Relaxed structures from a DFT study of Ti substituting for Sc at the Σ5 (310)[001] symmetric tilt grain boundary in L12 Al3Sc

They can include metastable forms and reference structures, such as a clean host or a free molecule. Learned potentials proposed many of the starting structures, and made any amorphous part.

A periodic cell (Al132Sc43Ti), relaxed in r2SCAN with the first 24 atoms held:
176
Lattice="8.1732 0 0 4.0866 12.923 0 0 0 29.1493" pbc="T T T"
Al 3.065 8.679 0.652
Al 7.152 8.679 0.652
Al 3.065 2.18 0.864
Al 7.152 2.18 0.864
Al 1.022 0.281 1.239
Al 5.108 0.281 1.239
Al 5.108 6.674 1.205
Al 9.195 6.674 1.205
Al 3.065 4.714 1.862
Al 7.152 4.714 1.862
Sc 7.152 11.267 1.947
Sc 11.238 11.267 1.947
Al 3.065 8.885 27.265
Al 7.152 8.885 27.265
Al 3.065 2.257 27.366
Al 7.152 2.257 27.366
Sc 5.108 10.694 28.375
Sc 9.195 10.694 28.375
Al 7.152 12.734 28.604
Al 11.238 12.734 28.604
Sc 5.108 3.984 28.725
Sc 9.195 3.984 28.725
Al 3.065 6.12 28.768
Al 7.152 6.12 28.768
Al 5.108 9.314 2.434
Al 9.194 9.314 2.434
Al 1.022 2.922 2.506
Al 5.109 2.921 2.506
Sc 3.065 7.361 3.219
Sc 7.151 7.361 3.219
Al 3.066 0.925 3.258
Al 7.152 0.925 3.259
Al 5.108 5.434 3.855
Al 9.194 5.435 3.855
Al 5.106 11.913 3.854
Al 9.195 11.913 3.854
Sc 3.065 3.525 4.541
Sc 7.152 3.526 4.542
Al 7.15 9.953 4.496
Al 11.237 9.955 4.492
Al 1.021 1.571 5.157
Al 5.109 1.571 5.157
Al 5.109 8.023 5.152
Al 9.193 8.023 5.152
Al 3.063 6.091 5.818
Al 7.15 6.094 5.819
Sc 11.237 12.547 5.799
Sc 7.15 12.55 5.794
Al 5.108 10.604 6.444
Al 9.193 10.604 6.445
Al 5.105 4.162 6.475
Al 9.196 4.161 6.475
Al 3.064 2.212 7.116
Al 7.15 2.214 7.111
Sc 3.063 8.664 7.105
Sc 7.15 8.669 7.127
Al 1.021 0.273 7.736
Al 5.104 0.273 7.736
Al 5.106 6.737 7.753
Al 9.193 6.737 7.753
Sc 3.062 4.809 8.429
Sc 7.149 4.801 8.425
Al 11.236 11.238 8.394
Al 7.149 11.25 8.374
Al 1.022 2.855 9.065
Al 5.102 2.855 9.065
Al 5.077 9.309 9.068
Al 9.22 9.309 9.068
Sc 3.062 0.883 9.683
Sc 7.149 0.904 9.663
Al 7.149 7.372 9.741
Al 3.062 7.414 9.769
Al 5.083 11.885 10.302
Al 9.215 11.885 10.302
Al 5.102 5.482 10.361
Al 9.193 5.482 10.362
Sc 7.149 9.955 10.911
Ti 11.235 9.996 10.872
Al 3.062 3.441 11.009
Al 7.149 3.45 11.008
Al 1.015 1.518 11.642
Al 5.11 1.518 11.643
Al 5.053 8.104 11.754
Al 9.245 8.104 11.755
Sc 7.149 6.052 12.346
Al 7.148 12.451 12.327
Al 11.235 12.464 12.276
Sc 3.063 6.01 12.366
Al 5.112 4.042 12.682
Al 9.185 4.043 12.683
Al 5.059 10.643 12.753
Al 9.239 10.643 12.753
Sc 3.062 2.212 13.776
Sc 7.148 2.228 13.786
Al 1.004 0.172 14.008
Al 5.12 0.172 14.008
Sc 3.062 8.926 14.132
Sc 7.149 8.957 14.128
Al 5.105 6.805 14.178
Al 9.196 6.804 14.178
Al 5.101 4.242 15.218
Al 9.203 4.241 15.219
Al 5.091 10.73 15.417
Al 9.206 10.731 15.417
Al 3.065 6.247 15.772
Al 7.151 6.246 15.762
Al 7.151 12.622 15.783
Al 11.237 12.637 15.812
Al 5.109 8.204 16.427
Al 9.194 8.204 16.426
Sc 1.025 1.649 16.504
Sc 5.104 1.649 16.504
Al 3.065 3.605 17.001
Al 7.151 3.604 16.991
Al 7.15 9.999 17.06
Al 11.236 9.997 17.071
Sc 5.11 5.559 17.783
Sc 9.192 5.559 17.783
Al 5.11 11.993 17.816
Al 9.192 11.993 17.816
Al 3.065 1.009 18.414
Al 7.152 1.01 18.413
Al 3.065 7.485 18.419
Al 7.151 7.488 18.417
Al 1.021 2.966 19.053
Al 5.111 2.967 19.053
Sc 5.108 9.399 19.104
Sc 9.193 9.399 19.104
Al 3.064 4.902 19.714
Al 7.151 4.903 19.714
Al 7.15 11.351 19.72
Al 11.237 11.352 19.718
Sc 1.022 0.372 20.353
Sc 5.109 0.372 20.353
Al 5.108 6.835 20.382
Al 9.195 6.835 20.382
Al 3.064 2.319 21
Al 7.151 2.319 21.002
Al 3.065 8.767 21.039
Al 7.151 8.767 21.038
Sc 5.109 4.261 21.675
Sc 9.194 4.261 21.675
Al 5.108 10.713 21.677
Al 9.195 10.713 21.677
Al 3.065 6.197 22.312
Al 7.152 6.197 22.313
Al 7.152 12.649 22.301
Al 11.239 12.649 22.301
Al 1.022 1.674 22.937
Al 5.108 1.674 22.937
Sc 5.109 8.133 22.992
Sc 9.195 8.133 22.992
Al 3.065 3.625 23.613
Al 7.152 3.625 23.613
Al 7.152 10.073 23.638
Al 11.239 10.073 23.638
Sc 5.109 12.026 24.245
Sc 9.195 12.027 24.245
Al 5.108 5.56 24.313
Al 9.195 5.56 24.313
Al 3.066 1.021 24.874
Al 7.152 1.02 24.874
Al 3.067 7.455 24.936
Al 7.153 7.455 24.936
Sc 1.022 2.962 25.482
Sc 5.108 2.962 25.482
Al 5.108 9.482 25.587
Al 9.195 9.482 25.587
Al 7.151 11.4 26.224
Al 11.238 11.4 26.224
Al 3.065 4.858 26.338
Al 7.152 4.858 26.338
Al 1.022 0.443 26.893
Al 5.108 0.443 26.894
Sc 5.108 6.897 26.94
Sc 9.195 6.897 26.939

A periodic cell (Al132Sc43Ti), relaxed in r2SCAN with the first 24 atoms held:
176
Lattice="8.1732 0 0 4.0866 12.923 0 0 0 29.1493" pbc="T T T"
Al 3.065 8.679 0.652
Al 7.152 8.679 0.652
Al 3.065 2.18 0.864
Al 7.152 2.18 0.864
Al 1.022 0.281 1.239
Al 5.108 0.281 1.239
Al 5.108 6.674 1.205
Al 9.195 6.674 1.205
Al 3.065 4.714 1.862
Al 7.152 4.714 1.862
Sc 7.152 11.267 1.947
Sc 11.238 11.267 1.947
Al 3.065 8.885 27.265
Al 7.152 8.885 27.265
Al 3.065 2.257 27.366
Al 7.152 2.257 27.366
Sc 5.108 10.694 28.375
Sc 9.195 10.694 28.375
Al 7.152 12.734 28.604
Al 11.238 12.734 28.604
Sc 5.108 3.984 28.725
Sc 9.195 3.984 28.725
Al 3.065 6.12 28.768
Al 7.152 6.12 28.768
Al 5.108 9.314 2.434
Al 9.195 9.314 2.435
Al 1.022 2.92 2.507
Al 5.109 2.92 2.507
Sc 3.065 7.361 3.22
Sc 7.152 7.361 3.22
Al 3.065 0.923 3.26
Al 7.152 0.923 3.26
Al 5.108 5.433 3.856
Al 9.194 5.433 3.856
Al 5.107 11.912 3.856
Al 9.194 11.912 3.856
Sc 3.065 3.522 4.543
Sc 7.152 3.522 4.543
Al 7.15 9.954 4.495
Al 11.237 9.955 4.495
Al 1.022 1.569 5.162
Al 5.108 1.569 5.162
Al 5.108 8.021 5.154
Al 9.194 8.021 5.154
Al 3.063 6.088 5.82
Al 7.15 6.088 5.82
Sc 7.15 12.549 5.8
Sc 11.237 12.549 5.8
Al 5.107 10.605 6.447
Al 9.194 10.605 6.447
Al 5.107 4.156 6.477
Al 9.194 4.156 6.477
Al 3.064 2.208 7.121
Al 7.15 2.208 7.121
Sc 3.064 8.665 7.116
Sc 7.149 8.666 7.116
Al 5.106 0.275 7.749
Al 5.106 6.728 7.75
Al 1.02 0.274 7.75
Al 9.193 6.729 7.75
Sc 3.062 4.79 8.429
Sc 7.149 4.79 8.429
Al 7.15 11.253 8.387
Al 11.235 11.253 8.387
Al 5.105 2.85 9.08
Al 1.019 2.85 9.079
Al 5.106 9.302 9.059
Al 9.192 9.3 9.059
Sc 3.062 0.898 9.697
Sc 7.15 0.898 9.697
Al 3.063 7.368 9.747
Al 7.148 7.368 9.747
Al 5.105 11.908 10.329
Al 9.192 11.906 10.322
Al 5.104 5.469 10.364
Al 9.191 5.469 10.365
Sc 7.15 9.966 10.934
Sc 11.235 9.966 10.934
Al 3.06 3.444 11.026
Al 7.151 3.444 11.026
Al 1.02 1.528 11.682
Al 5.107 1.521 11.678
Al 5.106 8.063 11.772
Al 9.192 8.064 11.776
Sc 3.066 6.027 12.356
Sc 7.146 6.027 12.355
Al 7.143 12.488 12.359
Al 11.242 12.488 12.359
Al 5.106 4.042 12.696
Al 9.192 4.057 12.706
Al 5.106 10.666 12.816
Al 9.193 10.675 12.818
Sc 3.056 2.239 13.828
Sc 7.156 2.24 13.828
Al 1.02 0.226 14.102
Al 5.107 0.194 14.07
Al 9.193 6.747 14.19
Al 5.107 6.76 14.198
Sc 3.061 8.895 14.151
Sc 7.151 8.896 14.152
Al 5.109 4.209 15.236
Al 9.196 4.146 15.251
Al 5.104 10.704 15.441
Al 9.192 10.72 15.451
Al 3.06 6.204 15.778
Al 7.157 6.204 15.779
Al 7.119 12.708 15.85
Al 11.272 12.708 15.851
Al 5.108 8.176 16.435
Al 9.195 8.179 16.424
Sc 5.109 1.659 16.538
Ti 1.024 1.662 16.595
Al 3.039 3.563 16.999
Al 7.178 3.563 17
Al 7.146 10.005 17.058
Al 11.239 10.006 17.058
Sc 5.108 5.53 17.788
Sc 9.195 5.548 17.788
Al 5.108 12.044 17.794
Al 9.196 12.011 17.807
Al 3.041 1.026 18.407
Al 7.178 1.025 18.407
Al 3.067 7.482 18.413
Al 7.148 7.482 18.413
Al 1.023 2.955 19.046
Al 5.11 2.966 19.068
Sc 5.107 9.413 19.087
Sc 9.194 9.408 19.087
Al 3.064 4.9 19.718
Al 7.152 4.9 19.718
Al 7.15 11.358 19.707
Al 11.239 11.358 19.706
Sc 5.109 0.377 20.34
Sc 1.023 0.372 20.361
Al 5.109 6.837 20.376
Al 9.195 6.838 20.378
Al 3.065 2.32 21.006
Al 7.151 2.32 21.006
Al 3.066 8.77 21.028
Al 7.15 8.77 21.028
Sc 5.109 4.264 21.675
Sc 9.195 4.26 21.67
Al 5.108 10.713 21.672
Al 9.195 10.716 21.67
Al 3.064 6.2 22.309
Al 7.153 6.2 22.308
Al 7.153 12.649 22.3
Al 11.239 12.649 22.299
Al 1.022 1.674 22.939
Al 5.108 1.673 22.935
Sc 5.109 8.135 22.987
Sc 9.196 8.137 22.986
Al 3.065 3.626 23.612
Al 7.153 3.627 23.612
Al 7.152 10.074 23.632
Al 11.24 10.074 23.632
Sc 5.109 12.026 24.243
Sc 9.196 12.026 24.241
Al 5.108 5.562 24.311
Al 9.195 5.562 24.31
Al 3.066 1.021 24.873
Al 7.153 1.021 24.873
Al 3.067 7.457 24.933
Al 7.153 7.457 24.933
Sc 1.022 2.963 25.482
Sc 5.109 2.963 25.481
Al 5.108 9.482 25.585
Al 9.195 9.482 25.585
Al 7.151 11.4 26.222
Al 11.238 11.4 26.222
Al 3.065 4.859 26.336
Al 7.152 4.859 26.337
Al 1.022 0.443 26.892
Al 5.108 0.443 26.891
Sc 5.108 6.897 26.938
Sc 9.195 6.897 26.938

A periodic cell (Al132Sc43Ti), relaxed in r2SCAN with the first 24 atoms held:
176
Lattice="8.1732 0 0 4.0866 12.923 0 0 0 29.1493" pbc="T T T"
Al 3.065 8.679 0.652
Al 7.152 8.679 0.652
Al 3.065 2.18 0.864
Al 7.152 2.18 0.864
Al 1.022 0.281 1.239
Al 5.108 0.281 1.239
Al 5.108 6.674 1.205
Al 9.195 6.674 1.205
Al 3.065 4.714 1.862
Al 7.152 4.714 1.862
Sc 7.152 11.267 1.947
Sc 11.238 11.267 1.947
Al 3.065 8.885 27.265
Al 7.152 8.885 27.265
Al 3.065 2.257 27.366
Al 7.152 2.257 27.366
Sc 5.108 10.694 28.375
Sc 9.195 10.694 28.375
Al 7.152 12.734 28.604
Al 11.238 12.734 28.604
Sc 5.108 3.984 28.725
Sc 9.195 3.984 28.725
Al 3.065 6.12 28.768
Al 7.152 6.12 28.768
Al 5.108 9.313 2.434
Al 9.195 9.313 2.435
Al 1.022 2.921 2.507
Al 5.108 2.92 2.507
Sc 3.065 7.359 3.22
Sc 7.152 7.359 3.22
Al 3.065 0.923 3.259
Al 7.152 0.924 3.259
Al 5.108 5.432 3.856
Al 9.194 5.432 3.857
Al 5.107 11.911 3.855
Al 9.194 11.911 3.855
Sc 3.065 3.522 4.544
Sc 7.152 3.522 4.544
Al 7.151 9.953 4.494
Al 11.236 9.953 4.494
Al 1.021 1.569 5.16
Al 5.108 1.568 5.16
Al 5.108 8.018 5.154
Al 9.194 8.018 5.153
Al 3.063 6.085 5.822
Al 7.15 6.085 5.822
Sc 7.15 12.549 5.796
Sc 11.237 12.549 5.796
Al 5.107 10.602 6.443
Al 9.194 10.602 6.443
Al 5.107 4.155 6.479
Al 9.194 4.156 6.479
Al 3.064 2.208 7.12
Al 7.15 2.208 7.12
Sc 3.063 8.661 7.116
Sc 7.15 8.661 7.116
Al 1.02 0.273 7.744
Al 5.106 0.273 7.744
Al 5.106 6.726 7.754
Al 9.193 6.726 7.754
Sc 3.062 4.789 8.434
Sc 7.149 4.789 8.434
Al 7.148 11.251 8.379
Al 11.237 11.25 8.379
Al 1.018 2.85 9.079
Al 5.105 2.849 9.08
Al 5.106 9.297 9.054
Al 9.192 9.3 9.05
Sc 3.061 0.897 9.69
Sc 7.15 0.897 9.69
Al 3.063 7.363 9.754
Al 7.148 7.364 9.753
Al 5.105 11.902 10.316
Al 9.192 11.903 10.315
Al 5.105 5.466 10.376
Al 9.191 5.467 10.377
Sc 7.149 9.962 10.922
Sc 11.235 9.962 10.922
Al 3.061 3.443 11.033
Al 7.149 3.443 11.032
Al 1.019 1.524 11.671
Al 5.106 1.522 11.668
Al 5.106 8.062 11.778
Al 9.192 8.065 11.768
Al 7.149 12.479 12.338
Al 11.235 12.479 12.338
Sc 3.063 6.024 12.378
Sc 7.148 6.025 12.377
Al 5.106 4.039 12.707
Al 9.191 4.047 12.72
Al 5.106 10.664 12.809
Al 9.192 10.663 12.805
Sc 3.059 2.237 13.819
Sc 7.152 2.237 13.818
Al 1.019 0.184 14.046
Al 5.106 0.19 14.052
Al 5.107 6.795 14.208
Al 9.194 6.821 14.17
Sc 3.064 8.922 14.17
Sc 7.149 8.922 14.17
Al 5.109 4.262 15.246
Al 9.197 4.278 15.271
Al 9.191 10.726 15.449
Al 5.105 10.724 15.46
Al 3.031 6.25 15.811
Al 7.186 6.251 15.811
Al 7.155 12.656 15.83
Al 11.234 12.656 15.829
Al 5.109 8.187 16.447
Sc 1.022 1.669 16.523
Sc 5.109 1.686 16.532
Al 9.196 8.15 16.46
Al 3.043 3.644 17.027
Al 7.175 3.644 17.027
Al 7.16 9.989 17.078
Al 11.227 9.989 17.078
Ti 9.196 5.542 17.829
Sc 5.109 5.567 17.8
Al 5.108 12.008 17.829
Al 9.195 12.012 17.824
Al 3.066 1.026 18.426
Al 7.153 1.026 18.425
Al 3.031 7.463 18.411
Al 7.186 7.463 18.411
Al 1.023 3.006 19.053
Al 5.11 2.98 19.068
Sc 5.107 9.39 19.097
Sc 9.194 9.41 19.109
Al 3.041 4.913 19.699
Al 7.175 4.913 19.699
Al 7.149 11.358 19.721
Al 11.24 11.358 19.721
Sc 1.023 0.388 20.356
Sc 5.11 0.383 20.359
Al 5.109 6.836 20.382
Al 9.196 6.823 20.357
Al 3.065 2.329 21.005
Al 7.152 2.329 21.005
Al 3.063 8.766 21.034
Al 7.153 8.766 21.034
Sc 5.109 4.271 21.666
Sc 9.196 4.267 21.683
Al 5.109 10.717 21.673
Al 9.195 10.716 21.678
Al 3.065 6.202 22.307
Al 7.152 6.202 22.307
Al 7.151 12.653 22.302
Al 11.24 12.653 22.302
Al 1.022 1.679 22.941
Al 5.109 1.681 22.94
Sc 5.109 8.134 22.984
Sc 9.196 8.133 22.982
Al 3.067 3.629 23.613
Al 7.151 3.629 23.613
Al 7.154 10.075 23.635
Al 11.239 10.075 23.635
Sc 5.109 12.029 24.244
Sc 9.196 12.029 24.242
Al 5.108 5.562 24.31
Al 9.195 5.564 24.312
Al 3.066 1.023 24.874
Al 7.152 1.024 24.874
Al 3.066 7.459 24.933
Al 7.154 7.459 24.933
Sc 1.022 2.965 25.483
Sc 5.108 2.965 25.483
Al 5.108 9.482 25.585
Al 9.195 9.483 25.585
Al 7.151 11.4 26.223
Al 11.237 11.4 26.223
Al 3.066 4.86 26.337
Al 7.152 4.86 26.337
Al 1.022 0.444 26.893
Al 5.108 0.444 26.893
Sc 5.108 6.898 26.939
Sc 9.195 6.897 26.937

A periodic cell (Al132Sc43Ti), relaxed in r2SCAN with the first 24 atoms held:
176
Lattice="8.1732 0 0 4.0866 12.923 0 0 0 29.1493" pbc="T T T"
Al 3.065 8.679 0.652
Al 7.152 8.679 0.652
Al 3.065 2.18 0.864
Al 7.152 2.18 0.864
Al 1.022 0.281 1.239
Al 5.108 0.281 1.239
Al 5.108 6.674 1.205
Al 9.195 6.674 1.205
Al 3.065 4.714 1.862
Al 7.152 4.714 1.862
Sc 7.152 11.267 1.947
Sc 11.238 11.267 1.947
Al 3.065 8.885 27.265
Al 7.152 8.885 27.265
Al 3.065 2.257 27.366
Al 7.152 2.257 27.366
Sc 5.108 10.694 28.375
Sc 9.195 10.694 28.375
Al 7.152 12.734 28.604
Al 11.238 12.734 28.604
Sc 5.108 3.984 28.725
Sc 9.195 3.984 28.725
Al 3.065 6.12 28.768
Al 7.152 6.12 28.768
Al 5.108 9.316 2.434
Al 9.195 9.316 2.433
Al 1.022 2.924 2.506
Al 5.108 2.924 2.506
Sc 3.065 7.365 3.218
Sc 7.152 7.365 3.219
Al 3.065 0.927 3.257
Al 7.152 0.927 3.258
Al 5.107 5.438 3.854
Al 9.194 5.438 3.854
Al 5.107 11.918 3.853
Al 9.194 11.917 3.854
Sc 3.065 3.528 4.541
Sc 7.152 3.528 4.541
Al 7.15 9.961 4.491
Al 11.237 9.961 4.492
Al 5.107 8.028 5.149
Al 9.195 8.029 5.149
Al 1.022 1.577 5.157
Al 5.108 1.577 5.157
Al 3.064 6.096 5.814
Al 7.15 6.095 5.818
Sc 7.15 12.559 5.794
Sc 11.237 12.561 5.795
Al 5.106 10.616 6.441
Al 9.195 10.616 6.441
Al 5.108 4.167 6.472
Al 9.193 4.167 6.472
Al 3.063 2.222 7.115
Al 7.15 2.224 7.119
Sc 3.063 8.673 7.113
Sc 7.15 8.677 7.107
Al 1.02 0.29 7.744
Al 5.105 0.29 7.743
Al 5.108 6.742 7.744
Al 9.19 6.742 7.744
Sc 3.062 4.804 8.418
Sc 7.149 4.806 8.435
Al 7.149 11.267 8.379
Al 11.236 11.27 8.373
Al 5.107 9.312 9.044
Al 9.191 9.312 9.043
Al 1.016 2.871 9.077
Al 5.107 2.871 9.077
Sc 3.062 0.927 9.688
Sc 7.149 0.925 9.692
Al 3.062 7.377 9.743
Al 7.149 7.38 9.729
Al 5.109 11.923 10.312
Al 9.189 11.923 10.312
Al 5.087 5.497 10.364
Al 9.208 5.496 10.364
Sc 7.149 9.958 10.919
Sc 11.236 9.983 10.901
Al 3.062 3.496 11.026
Al 7.148 3.479 11.041
Al 1.024 1.568 11.666
Al 5.102 1.569 11.667
Al 5.069 8.058 11.761
Al 9.23 8.057 11.76
Ti 3.062 6.065 12.224
Sc 7.149 6.06 12.34
Al 7.149 12.491 12.321
Al 11.235 12.499 12.322
Al 5.056 4.129 12.719
Al 9.24 4.128 12.719
Al 5.1 10.671 12.791
Al 9.198 10.671 12.791
Sc 3.062 2.24 13.81
Sc 7.149 2.263 13.799
Al 1.016 0.193 14.031
Al 5.108 0.193 14.031
Al 5.041 6.724 14.119
Al 9.26 6.724 14.119
Sc 3.063 8.896 14.122
Sc 7.15 8.882 14.13
Al 5.141 4.196 15.269
Al 9.164 4.196 15.269
Al 5.105 10.714 15.43
Al 9.194 10.715 15.43
Al 7.151 6.233 15.726
Al 3.065 6.219 15.804
Al 7.151 12.625 15.811
Al 11.238 12.632 15.816
Al 5.106 8.163 16.39
Al 9.198 8.163 16.39
Sc 1.022 1.63 16.532
Sc 5.108 1.63 16.532
Al 3.065 3.582 17.013
Al 7.152 3.584 17.025
Al 7.15 9.971 17.055
Al 11.237 9.972 17.058
Sc 5.109 5.542 17.791
Sc 9.195 5.542 17.791
Al 5.109 11.975 17.823
Al 9.193 11.976 17.822
Al 3.066 0.989 18.428
Al 7.152 0.992 18.427
Al 3.065 7.468 18.421
Al 7.152 7.466 18.404
Al 1.027 2.95 19.071
Al 5.106 2.95 19.071
Sc 5.11 9.379 19.091
Sc 9.191 9.379 19.091
Al 3.065 4.89 19.723
Al 7.151 4.89 19.72
Al 7.151 11.332 19.721
Al 11.237 11.33 19.719
Sc 1.022 0.355 20.36
Sc 5.11 0.355 20.36
Al 5.11 6.823 20.383
Al 9.194 6.823 20.383
Al 3.065 2.304 21.013
Al 7.151 2.306 21.011
Al 3.065 8.754 21.034
Al 7.152 8.752 21.034
Sc 5.109 4.252 21.681
Sc 9.195 4.252 21.681
Al 5.109 10.697 21.675
Al 9.195 10.697 21.675
Al 3.065 6.188 22.315
Al 7.152 6.189 22.316
Al 7.152 12.636 22.303
Al 11.239 12.636 22.303
Al 1.022 1.663 22.942
Al 5.109 1.663 22.942
Sc 5.109 8.124 22.993
Sc 9.196 8.124 22.993
Al 3.066 3.617 23.616
Al 7.152 3.617 23.616
Al 7.153 10.063 23.637
Al 11.239 10.063 23.638
Sc 5.109 12.017 24.245
Sc 9.196 12.017 24.244
Al 5.109 5.554 24.316
Al 9.195 5.554 24.316
Al 3.066 1.014 24.876
Al 7.153 1.014 24.876
Al 3.067 7.45 24.937
Al 7.153 7.45 24.938
Sc 1.022 2.957 25.483
Sc 5.109 2.957 25.483
Al 5.108 9.477 25.588
Al 9.195 9.476 25.587
Al 7.151 11.397 26.224
Al 11.238 11.396 26.224
Al 3.065 4.855 26.34
Al 7.152 4.855 26.339
Al 1.022 0.44 26.894
Al 5.108 0.44 26.894
Sc 5.108 6.894 26.94
Sc 9.195 6.894 26.94

A periodic cell (Al132Sc43Ti), relaxed in r2SCAN with the first 24 atoms held:
176
Lattice="8.1732 0 0 4.0866 12.923 0 0 0 29.1493" pbc="T T T"
Al 3.065 8.679 0.652
Al 7.152 8.679 0.652
Al 3.065 2.18 0.864
Al 7.152 2.18 0.864
Al 1.022 0.281 1.239
Al 5.108 0.281 1.239
Al 5.108 6.674 1.205
Al 9.195 6.674 1.205
Al 3.065 4.714 1.862
Al 7.152 4.714 1.862
Sc 7.152 11.267 1.947
Sc 11.238 11.267 1.947
Al 3.065 8.885 27.265
Al 7.152 8.885 27.265
Al 3.065 2.257 27.366
Al 7.152 2.257 27.366
Sc 5.108 10.694 28.375
Sc 9.195 10.694 28.375
Al 7.152 12.734 28.604
Al 11.238 12.734 28.604
Sc 5.108 3.984 28.725
Sc 9.195 3.984 28.725
Al 3.065 6.12 28.768
Al 7.152 6.12 28.768
Al 5.108 9.311 2.433
Al 9.194 9.311 2.433
Al 1.022 2.918 2.506
Al 5.109 2.918 2.506
Sc 3.065 7.356 3.219
Sc 7.151 7.356 3.218
Al 3.066 0.92 3.258
Al 7.152 0.92 3.258
Al 5.108 5.428 3.854
Al 9.194 5.428 3.854
Al 5.107 11.907 3.854
Al 9.194 11.907 3.854
Sc 3.065 3.517 4.542
Sc 7.152 3.517 4.541
Al 7.15 9.947 4.492
Al 11.237 9.948 4.493
Al 1.022 1.562 5.159
Al 5.108 1.562 5.158
Al 5.108 8.013 5.151
Al 9.194 8.013 5.151
Al 3.064 6.079 5.818
Al 7.15 6.079 5.818
Sc 7.15 12.541 5.793
Sc 11.237 12.541 5.796
Al 5.109 10.593 6.442
Al 9.192 10.593 6.442
Al 5.107 4.148 6.475
Al 9.194 4.148 6.474
Al 3.063 2.197 7.118
Al 7.151 2.201 7.114
Sc 3.063 8.651 7.113
Sc 7.15 8.651 7.114
Al 1.023 0.261 7.741
Al 5.103 0.261 7.742
Al 5.107 6.717 7.752
Al 9.192 6.716 7.752
Sc 3.062 4.779 8.426
Sc 7.149 4.781 8.426
Al 7.149 11.235 8.38
Al 11.236 11.239 8.378
Al 5.106 9.287 9.05
Al 9.192 9.287 9.05
Al 1.02 2.839 9.074
Al 5.104 2.839 9.074
Sc 3.062 0.873 9.693
Sc 7.149 0.89 9.671
Al 3.062 7.349 9.75
Al 7.149 7.352 9.752
Al 5.099 11.885 10.32
Al 9.198 11.885 10.32
Al 5.104 5.458 10.37
Al 9.191 5.458 10.371
Sc 7.149 9.941 10.937
Sc 11.235 9.945 10.913
Al 3.061 3.429 11.02
Al 7.148 3.436 11.017
Al 1.017 1.506 11.657
Al 5.108 1.506 11.658
Al 5.089 8.061 11.779
Al 9.208 8.061 11.78
Al 11.235 12.494 12.304
Sc 3.062 6.019 12.38
Sc 7.149 6.025 12.387
Al 7.149 12.432 12.36
Al 5.102 4.024 12.686
Al 9.194 4.023 12.686
Al 5.036 10.616 12.813
Al 9.261 10.617 12.814
Sc 3.062 2.204 13.798
Sc 7.148 2.236 13.804
Al 1.006 0.17 14.043
Al 5.118 0.17 14.042
Sc 7.15 8.964 14.14
Al 5.079 6.868 14.178
Al 9.22 6.865 14.179
Ti 3.061 8.871 14.217
Al 5.095 4.3 15.21
Al 9.21 4.299 15.21
Al 5.032 10.705 15.416
Al 9.263 10.707 15.416
Al 3.065 6.319 15.798
Al 7.15 6.289 15.757
Al 7.151 12.642 15.813
Al 11.238 12.693 15.841
Al 5.083 8.211 16.432
Al 9.22 8.21 16.432
Sc 1.026 1.701 16.508
Sc 5.104 1.7 16.508
Al 3.065 3.644 17.002
Al 7.151 3.648 16.983
Al 7.149 10.025 17.034
Al 11.237 9.991 17.066
Sc 5.113 5.58 17.793
Sc 9.189 5.581 17.793
Al 5.11 12.02 17.795
Al 9.192 12.02 17.796
Al 3.066 1.039 18.41
Al 7.152 1.038 18.412
Al 3.065 7.495 18.442
Al 7.151 7.509 18.421
Al 1.021 2.989 19.058
Al 5.11 2.989 19.058
Sc 5.109 9.421 19.098
Sc 9.192 9.421 19.097
Al 3.064 4.92 19.721
Al 7.151 4.922 19.721
Al 7.151 11.37 19.706
Al 11.237 11.37 19.713
Sc 1.024 0.387 20.349
Sc 5.108 0.387 20.349
Al 5.11 6.853 20.386
Al 9.193 6.853 20.386
Al 3.065 2.333 21.003
Al 7.151 2.333 21.006
Al 3.065 8.782 21.037
Al 7.151 8.784 21.036
Sc 5.109 4.275 21.679
Sc 9.194 4.275 21.679
Al 5.108 10.727 21.673
Al 9.195 10.727 21.673
Al 3.065 6.211 22.314
Al 7.152 6.211 22.315
Al 7.152 12.661 22.298
Al 11.239 12.66 22.298
Al 1.023 1.683 22.938
Al 5.108 1.683 22.938
Sc 5.109 8.146 22.992
Sc 9.195 8.146 22.992
Al 3.065 3.634 23.614
Al 7.152 3.633 23.615
Al 7.153 10.083 23.636
Al 11.239 10.083 23.636
Sc 5.109 12.034 24.244
Sc 9.196 12.034 24.244
Al 5.109 5.569 24.314
Al 9.195 5.569 24.314
Al 3.066 1.027 24.873
Al 7.152 1.027 24.873
Al 3.067 7.463 24.935
Al 7.153 7.463 24.936
Sc 1.022 2.967 25.483
Sc 5.108 2.967 25.482
Al 5.108 9.488 25.588
Al 9.195 9.488 25.587
Al 7.151 11.404 26.224
Al 11.238 11.403 26.223
Al 3.066 4.862 26.338
Al 7.152 4.862 26.338
Al 1.022 0.446 26.894
Al 5.108 0.446 26.894
Sc 5.108 6.9 26.94
Sc 9.195 6.9 26.94
